Relaxed structures: amorphous Zr64Y20Hf16 oxynitride with 28% N

A learned potential made each cell by melting and quenching, and DFT then relaxed it at 0 K.

A cell of the glass, with its volume free (Hf6N17O45Y7Zr24), relaxed in r2SCAN+rVV10:
99
Lattice="10.9371 0 0 0 10.9371 0 0 0 10.9371" pbc="T T T"
N 9.092 8.08 0.035
N 6.109 9.859 0.105
O 3.408 2.524 0.217
Zr 4.935 6.16 0.226
Zr 2.063 7.49 0.213
O 8.652 0.687 0.515
O 6.196 2.134 0.517
O 8.733 3.594 0.528
N 4.071 7.971 0.593
O 3.095 10.806 0.572
O 0.588 0.604 0.85
O 6.798 6.821 1.087
Zr 1.167 4.538 1.225
O 1.035 8.892 1.247
Y 9.967 9.868 1.164
Y 9.072 5.968 1.276
O 4.443 4.693 1.641
Zr 8.029 2.161 1.864
Zr 4.927 2.746 1.986
O 2.08 6.261 2.028
Y 5.02 10.272 2.147
O 10.475 4.486 2.285
Hf 1.886 10.776 2.377
N 3.814 1.185 2.832
O 6.895 0.436 2.851
O 9.785 7.242 2.888
O 2.064 3.656 2.986
N 6.647 3.056 3.153
Hf 6.648 7.346 3.15
O 10.84 9.998 3.24
Hf 3.425 5.299 3.447
Y 0.975 7.888 3.387
N 2.828 9.339 3.413
O 9.227 1.648 3.523
O 7.808 5.614 3.454
O 5.579 8.938 3.649
O 1.138 1.241 3.865
N 5.162 6.296 3.88
Y 10.921 3.266 4.032
Zr 2.935 2.142 4.333
Zr 7.227 1.117 4.74
N 4.323 3.729 4.652
Zr 6.422 4.492 4.665
N 2.454 6.541 4.72
Zr 3.94 8.134 4.736
Zr 10.337 0.246 4.839
Zr 9.171 6.621 4.785
O 7.721 7.993 4.845
N 10.267 4.906 5.393
O 10.895 7.533 5.412
O 7.445 2.895 5.741
O 1.748 3.648 5.808
O 5.791 0.182 5.904
N 8.581 10.776 5.879
N 10.296 2.133 6.023
Hf 1.03 5.888 6.087
O 7.747 5.393 6.194
O 2.981 1.404 6.269
O 5.272 7.898 6.254
O 2.715 8.689 6.488
O 0.496 10.883 6.578
Zr 9.138 3.766 6.701
Zr 3.749 3.946 6.732
Y 6.961 9.129 6.659
O 5.208 5.285 7.033
Zr 1.04 2.036 7.177
Zr 4.514 0.579 7.412
O 2.603 5.531 7.488
O 5.048 2.605 7.609
Zr 9.414 0.083 7.871
Y 3.995 7.285 7.85
Zr 1.603 9.558 7.858
O 0.33 6.33 7.961
O 10.897 3.701 8.074
Zr 6.936 5.586 8.195
O 4.887 9.614 8.18
N 8.149 7.252 8.4
O 10.586 9.282 8.52
O 2.689 3.14 8.564
O 2.629 0.232 8.716
O 8.493 4.334 8.656
O 8.471 1.683 8.779
N 7.817 10.021 8.755
O 0.135 1.226 8.976
Hf 1.382 4.902 9.151
Zr 10.037 7.426 9.19
O 5.674 7.039 9.341
N 2.463 8.417 9.326
O 5.138 0.923 9.396
Zr 4.679 2.93 9.672
Zr 9.724 2.975 9.802
O 5.801 4.554 9.825
Zr 7.072 0.488 10.101
Zr 7.249 8.324 10.111
Zr 4.101 9.692 10.119
O 3.015 5.589 10.291
Hf 1.77 1.405 10.415
N 0.789 3.27 10.591
N 0.283 6.018 10.677

A cell of the glass, with its volume free (Hf6N18O45Y8Zr24), relaxed in r2SCAN+rVV10:
101
Lattice="11.0467 0 0 0 11.0467 0 0 0 11.0467" pbc="T T T"
Y 0.666 10.025 0.124
O 0.209 4.769 0.167
O 4.904 4.857 0.174
N 2.489 3.325 0.262
O 5.751 8.53 0.328
O 9.82 7.264 0.387
O 7.32 1.492 0.815
Hf 6.976 5.254 0.823
N 9.981 2.137 0.868
O 1.715 0.875 1.008
Zr 4.459 2.994 1.107
Hf 8.92 0.228 1.155
Zr 2.425 5.38 1.238
N 8.807 4.582 1.436
Zr 0.782 2.69 1.504
O 3.742 6.961 1.654
O 7.738 9.618 1.682
O 4.429 10.212 1.77
Zr 10.262 5.988 1.937
O 2.019 9.479 1.866
O 10.341 9.969 1.871
O 1.17 6.866 1.96
O 6.264 3.689 2.136
N 6.59 6.754 2.157
Zr 5.95 8.84 2.404
Zr 2.768 0.235 2.646
Zr 8.18 2.874 2.58
O 0.819 4.449 2.622
O 4.252 1.677 2.687
N 3.652 4.332 2.828
Zr 2.496 8.051 3.141
O 8.891 0.966 3.19
Zr 5.032 6.034 3.23
O 1.291 1.942 3.379
O 9.462 6.927 3.492
Zr 10.031 8.962 3.569
O 6.008 10.29 3.834
O 9.309 3.532 4.108
N 4.565 7.855 4.109
Zr 5.043 3.089 4.153
Zr 1.97 3.959 4.342
O 2.746 10.064 4.265
O 11.018 10.796 4.266
O 6.88 2.24 4.394
O 0.801 8.235 4.427
Zr 7.612 0.059 4.661
Zr 10.49 1.704 4.799
N 5.962 4.99 4.84
O 2.254 5.922 4.767
N 8.695 9.377 5.059
Zr 8.058 5.264 5.247
N 3.444 2.708 5.363
Y 4.604 10.005 5.538
Zr 1.125 10.003 5.738
N 0.66 3.179 5.867
O 8.933 1.251 5.99
O 10.199 5.999 6.104
N 6.274 0.366 6.306
Zr 1.211 6.802 6.316
Y 5.138 6.843 6.431
O 0.367 0.735 6.55
Hf 2.215 1.753 6.691
Zr 7.188 2.18 6.845
O 8.393 3.952 6.779
N 7.421 6.427 6.797
Y 9.172 7.976 6.754
O 3.019 7.649 6.97
O 5.66 8.853 7.046
N 2.773 10.728 6.962
N 0.439 8.623 7.114
Zr 10.577 4.28 7.339
N 1.183 5.423 7.927
Hf 6.842 10.227 7.937
O 6.098 3.247 8.242
Y 10.011 0.584 8.414
O 2.684 2.589 8.389
Zr 2.465 9.105 8.391
O 8.414 9.108 8.417
N 7.801 1.113 8.467
Zr 7.183 5.195 8.528
O 4.966 5.844 8.472
O 10.264 2.82 8.803
Y 3.135 4.658 8.878
O 9.451 5.363 9.013
O 4.161 8.514 9.449
O 0.746 0.626 9.545
Y 0.288 6.522 9.803
O 1.097 8.487 9.754
O 6.314 10.601 9.808
Zr 6.592 1.848 9.95
Zr 2.487 1.508 10.102
O 2.813 10.482 10.058
O 7.568 3.732 10.244
N 6.931 6.486 10.164
O 2.682 6.15 10.364
Hf 4.835 6.903 10.436
Hf 9.6 3.728 10.543
O 9.48 10.455 10.472
N 4.578 1.477 10.658
Y 8.068 8.469 10.728
Zr 4.627 10.212 10.81

A cell of the glass, with its volume free (Hf6N17O45Y7Zr24), relaxed in r2SCAN+rVV10:
99
Lattice="10.9101 0 0 0 10.9101 0 0 0 10.9101" pbc="T T T"
O 3.375 2.775 0.065
Zr 2.046 9.374 0.124
O 8.601 4.45 0.277
Zr 10.008 7.895 0.278
N 0.528 2.941 0.645
Y 7.021 6.262 0.714
Hf 5.123 9.705 0.689
Zr 8.21 10.52 0.721
N 9.158 1.41 0.814
Zr 7.654 2.962 1.239
Zr 4.321 4.421 1.257
N 2.312 5.167 1.271
O 0.887 8.162 1.548
N 3.555 8.555 1.602
O 9.259 6.586 1.75
O 1.298 0.011 1.799
Zr 2.987 1.574 1.821
Y 10.626 4.886 1.831
O 9.321 9.175 1.86
O 6.35 4.492 2.043
O 6.622 10.086 1.979
Hf 10.77 1.596 2.218
O 4.321 0.276 2.358
Zr 2.464 6.958 2.359
O 6.737 7.397 2.489
N 3.942 3.126 2.788
O 9.501 3.305 2.792
O 4.194 5.926 2.914
O 7.047 2.106 3.135
N 1.469 2.274 3.368
Zr 8.475 7.882 3.353
Zr 1.081 9.535 3.439
O 0.946 5.507 3.699
Y 5.053 7.772 3.739
Y 5.965 0.202 3.853
N 10.07 0.764 4.002
Zr 2.376 3.995 3.97
Y 5.631 3.795 4.161
N 2.284 8.069 4.311
Zr 8.63 2.453 4.42
O 10.359 8.79 4.405
N 7.532 9.359 4.521
O 8.978 6.488 4.749
O 1.838 10.636 4.976
Zr 0.73 1.393 5.339
O 5.192 1.767 5.298
O 7.526 3.985 5.343
O 3.907 4.555 5.285
O 6.312 6.874 5.329
N 4.833 9.619 5.395
Y 0.143 6.909 5.537
Hf 9.188 10.214 5.46
O 7.867 0.955 5.695
O 1.837 3.111 5.942
O 9.956 2.816 5.95
Zr 2.949 9.155 6.131
Hf 6.577 8.724 6.27
Zr 7.778 5.724 6.408
N 10.499 0.366 6.818
O 1.628 5.684 6.886
Zr 5.176 0.822 7.019
Zr 3.322 4.352 7.175
O 0.891 8.446 7.171
N 8.633 9.152 7.232
Y 0.224 4.033 7.255
N 9.69 5.798 7.261
O 3.512 7.663 7.43
Zr 8.706 1.738 7.495
O 3.278 0.086 7.553
O 5.092 5.06 7.715
O 6.128 10.063 7.777
O 6.546 7.34 7.887
O 6.709 1.934 7.952
O 4.197 2.558 8.104
O 7.517 4.556 8.26
Zr 10.335 9.806 8.366
Hf 1.642 7.091 8.589
O 9.728 3.151 8.724
O 1.518 2.868 8.8
O 9.123 0.649 9.042
Zr 5.92 3.567 8.984
O 2.956 5.424 9.047
Zr 4.763 6.859 9.035
Zr 2.765 1.177 9.223
Hf 7.269 8.916 9.169
Zr 9.222 5.282 9.271
N 1.041 0.205 9.73
O 0.542 8.465 9.768
O 2.994 7.967 9.856
Zr 10.592 1.772 10.045
N 0.273 5.747 9.957
O 8.419 6.964 10.012
N 9.069 9.371 10.155
O 6.611 10.518 10.35
Zr 1.724 4.297 10.409
O 5.355 5.225 10.393
N 5.803 8.01 10.448
O 3.584 10.836 10.7
O 6.275 2.684 10.794

A cell of the glass, with its volume free (Hf6N18O45Y8Zr24), relaxed in r2SCAN+rVV10:
101
Lattice="11.016 0 0 0 11.016 0 0 0 11.016" pbc="T T T"
O 7.071 10.212 0.187
N 3.278 6.08 0.27
Zr 2.961 9.924 0.315
Hf 5.112 7.072 0.433
O 1.573 0.552 0.49
O 9.74 10.763 0.496
O 6.798 2.134 0.883
O 10.207 2.361 0.896
N 3.444 2.687 0.939
Zr 8.532 6.358 1.024
N 5.788 5.124 1.07
N 10.558 5.766 1.194
O 9.11 8.395 1.287
O 1.622 8.673 1.329
Zr 4.961 1.164 1.535
O 8.367 4.225 1.482
Zr 3.629 4.583 1.678
Zr 1.257 2.272 1.782
Y 8.601 1.313 1.994
N 3.789 10.578 2.008
O 1.634 4.345 2.18
O 5.174 8.119 2.245
Y 10.858 9.641 2.156
Y 7.278 9.004 2.544
O 6.548 0.168 2.727
O 0.209 0.724 2.75
O 7.729 6.629 2.866
Y 6.676 4.301 3.094
Hf 0.032 5.121 3.141
O 8.938 10.515 3.244
O 5.224 2.275 3.431
O 2.396 2.048 3.474
O 4.339 4.638 3.627
Hf 3.891 9.262 3.57
O 10.899 3.163 3.712
O 7.976 2.424 3.971
O 10.637 8.6 4.079
O 9.412 5.151 4.461
O 0.982 6.219 4.529
N 2.134 10.16 4.511
Zr 1.01 0.941 4.634
Zr 6.459 0.951 4.579
O 3.206 7.644 4.645
Hf 3.683 2.812 4.787
N 7.712 8.574 4.93
O 6.561 5.372 4.983
N 5.052 10.228 4.98
Zr 8.073 6.569 5.078
Zr 9.251 9.907 5.125
Zr 9.496 3.166 5.281
Zr 1.292 8.415 5.294
Y 4.522 6.014 5.612
O 2.866 4.358 5.738
N 10.357 1.423 6.03
N 2.418 1.55 6.027
O 5.2 1.949 6.014
N 7.729 0.062 6.107
Zr 1.36 5.495 6.371
Zr 3.405 10.762 6.36
Zr 6.331 9.402 6.485
O 10.809 9.669 6.451
O 10.927 4.188 6.729
O 8.039 2.949 6.85
O 0.331 7.132 7.043
N 5.622 7.533 7.023
N 2.349 9.125 7.073
O 5.229 4.598 7.221
O 8.397 6.456 7.174
O 2.964 6.324 7.545
Hf 8.794 1.085 7.638
Y 0.974 2.344 7.597
Zr 6.134 2.913 7.569
N 4.791 10.113 7.837
Zr 3.798 8.248 8.328
Zr 0.636 9.466 8.33
O 2.911 2.975 8.531
Zr 10.056 6.337 8.464
Zr 6.919 7.026 8.551
O 7.335 9.05 8.609
O 6.977 1.17 8.653
N 1.335 0.412 8.918
O 9.643 10.681 8.92
O 9.958 2.335 8.965
Y 3.825 4.88 9.028
O 5.17 6.539 9.415
O 5.594 3.454 9.475
O 0.465 5.291 9.483
N 10.263 8.004 9.553
O 2.078 8.556 9.631
Zr 5.864 10.636 9.596
N 8.576 5.15 9.937
Hf 2.806 1.802 10.124
Zr 10.797 0.976 10.259
O 4.576 8.864 10.354
Zr 8.717 9.281 10.376
N 4.347 0.535 10.548
O 1.058 2.87 10.576
Zr 10.282 4.149 10.783
O 7.219 7.481 10.774
Zr 6.923 3.901 10.918
Y 1.207 6.965 10.984

A cell of the glass, with its volume free (Hf6N17O45Y7Zr24), relaxed in r2SCAN+rVV10:
99
Lattice="10.8958 0 0 0 10.8958 0 0 0 10.8958" pbc="T T T"
Zr 10.737 4.428 0.045
O 3.925 0.547 0.101
N 8.275 8.77 0.061
N 1.386 2.888 0.179
Hf 8.228 1.61 0.443
O 9.767 6.262 0.409
O 0.344 8.908 0.683
Zr 6.023 3.804 0.774
O 5.452 8.978 0.79
O 10.037 0.53 1.002
O 1.488 5.72 1.135
O 4.811 5.768 1.132
Zr 2.942 4.24 1.217
N 7.133 0.006 1.344
O 3.048 8.016 1.268
O 7.462 6.699 1.572
O 1.772 0.265 1.792
N 7.418 2.706 1.942
O 10.041 4.126 1.933
Y 3.915 10.093 1.98
Zr 7.381 8.853 2.099
O 4.713 3.806 2.423
Hf 0.07 9.886 2.415
Zr 9.318 6.008 2.484
Y 0.345 2.305 2.617
Zr 1.927 7.053 2.796
O 9.364 8.415 2.855
N 2.165 3.461 2.99
O 4.832 1.072 3.137
Zr 6.832 1.135 3.19
O 5.848 8.089 3.208
Y 5.636 5.881 3.402
N 1.409 8.874 3.509
O 0.188 6.121 3.615
O 7.923 5.495 3.826
O 7.378 10.007 3.888
Zr 3.811 2.762 3.969
N 10.72 0.184 4.076
N 3.036 6.217 4.206
O 3.911 9.548 4.346
O 8.022 1.785 4.848
N 10.674 3.145 4.753
O 5.597 3.682 4.799
Zr 2.083 10.225 4.894
Zr 1.002 4.834 5.044
Y 9.104 9.085 5.028
O 2.892 1.207 5.136
Zr 5.79 9.018 5.061
Hf 9.949 1.407 5.446
Y 8.336 4.072 5.394
O 5.427 6.784 5.416
O 2.99 3.717 5.751
Zr 3.315 7.159 6.022
O 6.117 10.86 5.984
O 10.019 5.332 6.125
O 7.475 8.231 6.184
O 10.574 8.254 6.304
Zr 5.124 4.092 6.684
N 2.256 9.271 6.715
O 9.177 10.655 6.712
O 0.643 0.931 6.783
N 1.635 6.125 6.788
O 4.841 8.545 6.938
Hf 2.393 2.049 6.95
N 6.931 4.905 7.149
Zr 7.28 0.684 7.312
O 8.74 2.446 7.328
O 4.246 5.849 7.446
Zr 6.473 6.959 7.411
Zr 0.337 9.76 7.497
O 6.07 2.388 7.621
Zr 10.487 6.621 7.583
O 1.122 3.36 7.822
O 3.759 3.299 8.141
Hf 3.782 9.793 8.151
Zr 2.426 4.983 8.316
N 3.006 0.804 8.492
O 8.576 6.515 8.462
Y 10.477 2.068 8.603
O 5.667 10.792 8.666
Zr 7.599 3.662 8.829
N 10.779 8.451 8.953
O 0.546 5.61 9.243
O 0.443 0.214 9.405
O 8.325 0.174 9.417
Zr 4.711 1.846 9.378
N 6.181 7.761 9.427
O 3.175 8.649 9.587
N 9.303 3.232 10.047
O 3.124 5.949 9.951
N 6.637 2.353 10.176
O 6.922 5.022 10.253
Zr 6.656 9.83 10.255
Zr 9.913 9.781 10.317
Hf 7.976 6.815 10.388
Y 1.393 7.427 10.418
Zr 1.936 0.925 10.74
Zr 4.531 7.302 10.748
O 4.225 3.263 10.789

A cell of the glass, with its volume free (Hf6N18O45Y8Zr24), relaxed in r2SCAN+rVV10:
101
Lattice="11.0566 0 0 0 11.0566 0 0 0 11.0566" pbc="T T T"
Zr 7.516 9.499 0.052
O 3.579 3.567 0.526
O 2.423 6.092 0.608
N 0.814 3.71 0.732
O 6.83 0.479 0.813
Zr 9.792 3.509 0.791
O 9.49 9.755 0.853
Y 5.682 4.346 1.145
Zr 1.476 1.655 1.213
O 4.087 8.648 1.392
O 6.968 8.343 1.52
O 0.862 10.689 1.565
N 9.643 6.002 1.673
O 1.083 8.226 1.738
O 3.372 0.346 1.842
O 10.41 1.737 1.75
O 7.865 3.375 1.939
Zr 2.188 4.61 2.01
Zr 6.871 1.491 2.577
Zr 10.023 10.843 2.578
Zr 2.583 9.405 2.698
O 2.378 2.622 2.776
Zr 5.577 7.794 2.834
O 5.308 2.925 2.86
Hf 10.834 7.251 2.901
O 6.136 5.77 2.95
Y 8.223 5.199 3.281
O 3.667 5.33 3.276
N 1.068 5.687 3.527
Hf 3.769 1.282 3.648
O 8.404 0.715 3.671
N 9.776 8.976 3.789
N 5.723 0.465 3.896
N 3.833 8.166 3.973
O 0.004 0.374 4.207
O 6.799 8.614 4.317
N 2.741 10.779 4.338
Zr 4.984 4.312 4.429
O 1.35 8.361 4.402
O 9.777 6.349 4.498
Hf 2.646 6.59 4.641
O 9.148 3.794 4.76
O 0.646 2.93 5.136
Zr 0.006 4.805 5.148
Zr 7.138 10.543 5.137
O 3.837 2.802 5.271
Hf 8.742 7.905 5.336
Y 9.878 1.72 5.431
O 7.433 6.216 5.375
Zr 0.069 9.788 5.415
O 6.503 3.583 5.528
Zr 3.146 9.361 5.743
O 4.487 5.857 5.772
O 1.902 5.005 6.108
N 9.192 10.763 6.195
Hf 8.067 4.478 6.545
O 2.51 7.422 6.573
O 4.869 9.037 6.624
O 6.331 0.431 6.692
Zr 6.022 7.224 6.703
N 10.26 8.263 6.736
Zr 1.874 2.947 6.831
Y 5.319 2.251 6.945
N 7.437 8.734 6.941
O 10.073 4.662 7.043
N 1.601 10.048 6.986
N 0.216 1.891 7.621
O 3.134 1.648 7.652
Zr 3.287 5.701 7.675
O 7.263 5.831 7.843
N 7.993 2.933 7.907
Zr 9.083 9.668 7.933
O 4.704 4.112 8.116
Y 0.967 8.179 8.14
Y 5.835 10.038 8.255
Zr 1.284 0.367 8.549
N 4.891 6.881 8.509
Zr 9.937 3.208 8.632
N 2.094 4.079 8.731
O 2.342 6.721 9.168
N 10.906 10.068 9.202
O 5.069 0.97 9.308
Hf 6.056 5.283 9.332
O 7.716 10.689 9.262
Zr 3.621 2.766 9.729
Y 7.22 1.718 9.852
O 8.351 8.153 9.885
N 10.164 4.778 10.023
O 5.779 3.352 10.242
Zr 1.139 5.288 10.235
N 2.275 1.211 10.343
O 0.036 7.352 10.262
O 2.43 9.25 10.263
O 5.433 9.183 10.253
O 9.288 2.249 10.353
Zr 3.84 7.524 10.489
O 7.501 5.27 10.793
Zr 9.136 6.454 10.755
Y 4.01 10.74 10.969
O 5.076 6.081 11.051
Zr 0.342 9.276 11.05
